MgK2SnS4 (P-42m)

This crystal was derived from MgAg2SnS4 (P-42m; itself a constructed crystal) by replacing Ag by K.

How was it computed?
The geometry is from r2SCAN (VASP, 450 eV cutoff) under symmetry constraints. Single-point runs followed with the hybrid HSE06 (VASP). Values from PBEsol (VASP) follow a separate relaxation.

Computing times, on virtual CPUs of a shared Intel Xeon server
Method | k-points | One run
r2SCAN (VASP) | 5×5×5 | not given
r2SCAN (GPAW) | 5×5×5 | 5.6 min on 2 CPUs
PBEsol (VASP) | 5×5×5 | not given
OFR2 (VASP) | 5×5×5 | not given
r2SCAN0 (VASP) | 3×3×3 | not given
HSE06 (VASP) | 3×3×3 | not given
One run is the wall time to compute the 8-atom cell from scratch, at fixed geometry with those k-points, plus any analysis of its bands, orbitals and charges, which differs between methods. Semilocal runs correct the energies, forces and stresses of HSE06 (VASP) for a coarse k-mesh, and a single run's time leaves them out.

The cell's proportions changed by 27% as it relaxed. A machine-learned potential finds that this structure, once disturbed, distorts and gains at least 64 meV per atom. The formation energy's elemental references include the S8 molecule. The HSE06 k-mesh is coarse, which can put its gap about 0.1 eV off.

Where are the atoms?
data_MgK2SnS4
_symmetry_space_group_name_H-M 'P-42m'
_symmetry_Int_Tables_number 111
_cell_length_a 5.671
_cell_length_b 5.671
_cell_length_c 7.439
_cell_angle_alpha 90
_cell_angle_beta 90
_cell_angle_gamma 90
loop_
_atom_site_label
_atom_site_fract_x
_atom_site_fract_y
_atom_site_fract_z
Mg1 0.5 0.5 0.5
S1 0.2445 0.2445 0.311
K1 0 0.5 0
Sn1 0 0 0.5

What does the calculation predict?
Property | r2SCAN | HSE06 | PBEsol
Band gap (eV) | 1.78 | 2.47 | 1.36
Formation energy (eV/atom) | −1.125 | n/a | −0.949
Volume per atom (Å³) | 29.91 | n/a | 29.48
Harmonic-mean electron mass (m_e) | 0.365 | 0.352 | 0.341
Harmonic-mean hole mass (m_e) | n/a | 1.72 | n/a

In r2SCAN the gap is indirect; the valence edge is mainly S p; the conduction edge is mainly Sn s, S p and S s. r2SCAN0 typically makes a semiconductor's gap 0.7 eV too wide. The hybrid r2SCAN0 in the program VASP disagrees on the band gap, giving 3.34 eV.

What is known of its stability?
At 0 K, PBEsol finds no imaginary vibration at the zone centre.